Computed properties of Gd2SSe2 (P-6m2)

This crystal was built from La2SSe2 (P-6m2; itself a randomly generated crystal) by replacing La by Gd.

Method
We optimised the atoms and lattice with plane-wave PBE in VASP, keeping the symmetry. We then ran rSCAN (VASP) on the result. For comparison we relaxed it with the machine-learned potential MACE-MPA-0.

Computing times, on virtual CPUs of a shared server
Method | k-points | One run
PBE (VASP) | 6×6×3 | 7.5 min on 2 CPUs
rSCAN (VASP) | 6×6×3 | 35 min on 1 CPU
MACE-MPA-0 | n/a | under 1 s on 1 CPU
One run is the wall time to compute the 5-atom cell from scratch, at fixed geometry with those k-points, plus any analysis of its bands, orbitals and charges, which differs between methods.

The formation energy's elemental references include the S8 molecule. PBE: Without U the 4f levels lie too near the Fermi level. rSCAN: Without U the 4f levels lie too near the Fermi level. The spins were started parallel, and another order may lie lower.

Properties
Band gap (eV): PBE gives 0.20, rSCAN gives 0.85
Formation energy (eV/atom): PBE gives −1.713, MACE-MPA-0 gives −1.758
Spin moment per atom (μB): PBE gives 2.80, rSCAN gives 2.80
Volume per atom (Å³): PBE gives 31.06, MACE-MPA-0 gives 30.82
Bulk modulus (GPa): MACE-MPA-0 gives 61
Harmonic-mean electron mass (m_e): rSCAN gives 0.719
Harmonic-mean hole mass (m_e): rSCAN gives 0.27

The PBE gap is so narrow that the bands may be crossed or inverted.

Stability
At 0 K, MACE-MPA-0 finds it unstable, with imaginary vibration at the zone centre (down to 47i cm⁻¹).

Structure
The crystal is hexagonal (P-6m2). Its primitive cell in fractional coordinates:
a, b, c = 4.435, 4.435, 9.12 Å; α, β, γ = 90°, 90°, 120°
S 0 0 0.5
Se 0.6667 0.3333 0.1782
Se 0.6667 0.3333 0.8218
Gd 0.3333 0.6667 0
Gd 0.6667 0.3333 0.5